Relaxed surfaces of TiAl2Ag6 (I4/mmm)

Miller indices refer to the conventional cell with roughly a = 2.9 Å, c = 36.6 Å. A slab's termination, or an adsorbate's site, needn't be the most stable one. Unless it was free, the lattice is the bulk crystal's, which may come from another functional.

A (001) slab (6 Ag, 2 Al and 1 Ti atoms), relaxed in r2SCAN with the first 5 atoms held:
9
Lattice="2.9055 0 0 0 2.9055 0 0 0 30.4537" pbc="T T F"
Ti 0 0 11.118
Al 1.453 1.453 13.027
Ag 0 0 14.886
Ag 1.453 1.453 16.969
Ag 0 0 19.01
Ag 0 0 7.37
Al 1.453 1.453 9.176
Ag 1.453 1.453 21.065
Ag 0 0 23.065

A (001) slab with O added as an adsorbate (24 Ag, 8 Al, 1 O and 4 Ti atoms), relaxed in r2SCAN with the first 28 atoms held:
37
Lattice="5.8111 0 0 0 5.8111 0 0 0 30.4537" pbc="T T F"
Ag 0 0 6.139
Ag 2.906 0 6.139
Ag 0 2.906 6.139
Ag 2.906 2.906 6.139
Ag 1.453 1.453 8.138
Ag 4.358 1.453 8.138
Ag 1.453 4.358 8.138
Ag 4.358 4.358 8.138
Ag 0 0 10.193
Ag 2.906 0 10.193
Ag 0 2.906 10.193
Ag 2.906 2.906 10.193
Ag 1.453 1.453 12.235
Ag 4.358 1.453 12.235
Ag 1.453 4.358 12.235
Ag 4.358 4.358 12.235
Ag 0 0 14.318
Ag 2.906 0 14.318
Ag 0 2.906 14.318
Ag 2.906 2.906 14.318
Al 1.453 1.453 16.177
Al 4.358 1.453 16.177
Al 1.453 4.358 16.177
Al 4.358 4.358 16.177
Ti 0 0 18.086
Ti 2.906 0 18.086
Ti 0 2.906 18.086
Ti 2.906 2.906 18.086
Al 1.453 1.453 19.91
Al 4.358 4.358 19.91
Al 1.453 4.358 20.045
Al 4.358 1.453 20.072
O 1.453 4.358 21.832
Ag 2.616 0.554 22.073
Ag 0.29 2.351 22.073
Ag 3.46 3.195 22.073
Ag 5.257 5.521 22.073

A (001) slab with O added as an adsorbate (24 Ag, 8 Al, 1 O and 4 Ti atoms), relaxed in r2SCAN with the first 28 atoms held:
37
Lattice="5.8111 0 0 0 5.8111 0 0 0 30.4537" pbc="T T F"
Ag 0 0 6.12
Ag 2.906 0 6.12
Ag 0 2.906 6.12
Ag 2.906 2.906 6.12
Al 1.453 1.453 7.926
Al 4.358 1.453 7.926
Al 1.453 4.358 7.926
Al 4.358 4.358 7.926
Ti 0 0 9.868
Ti 2.906 0 9.868
Ti 0 2.906 9.868
Ti 2.906 2.906 9.868
Al 1.453 1.453 11.777
Al 4.358 1.453 11.777
Al 1.453 4.358 11.777
Al 4.358 4.358 11.777
Ag 0 0 13.636
Ag 2.906 0 13.636
Ag 0 2.906 13.636
Ag 2.906 2.906 13.636
Ag 1.453 1.453 15.719
Ag 4.358 1.453 15.719
Ag 1.453 4.358 15.719
Ag 4.358 4.358 15.719
Ag 0 0 17.76
Ag 2.906 0 17.76
Ag 0 2.906 17.76
Ag 2.906 2.906 17.76
Ag 1.453 1.453 19.797
Ag 1.453 4.358 19.76
Ag 4.358 4.358 19.797
Ag 4.358 1.453 19.864
Ag 2.945 0.039 21.851
Ag 5.772 0.039 21.851
Ag 2.945 2.866 21.851
Ag 5.772 2.866 21.851
O 1.453 4.358 22.553

A (001) slab (24 Ag, 8 Al and 4 Ti atoms), relaxed in r2SCAN with the first 28 atoms held:
36
Lattice="5.8111 0 0 0 5.8111 0 0 0 30.4537" pbc="T T F"
Ag 0 0 6.139
Ag 2.906 0 6.139
Ag 0 2.906 6.139
Ag 2.906 2.906 6.139
Ag 1.453 1.453 8.138
Ag 4.358 1.453 8.138
Ag 1.453 4.358 8.138
Ag 4.358 4.358 8.138
Ag 0 0 10.193
Ag 2.906 0 10.193
Ag 0 2.906 10.193
Ag 2.906 2.906 10.193
Ag 1.453 1.453 12.235
Ag 4.358 1.453 12.235
Ag 1.453 4.358 12.235
Ag 4.358 4.358 12.235
Ag 0 0 14.318
Ag 2.906 0 14.318
Ag 0 2.906 14.318
Ag 2.906 2.906 14.318
Al 1.453 1.453 16.177
Al 4.358 1.453 16.177
Al 1.453 4.358 16.177
Al 4.358 4.358 16.177
Ti 0 0 18.086
Ti 2.906 0 18.086
Ti 0 2.906 18.086
Ti 2.906 2.906 18.086
Al 1.453 1.453 20.027
Al 4.358 1.453 20.027
Al 1.453 4.358 20.027
Al 4.358 4.358 20.027
Ag 2.889 0.017 21.833
Ag 0.016 2.889 21.833
Ag 2.922 2.922 21.833
Ag 5.794 5.795 21.833
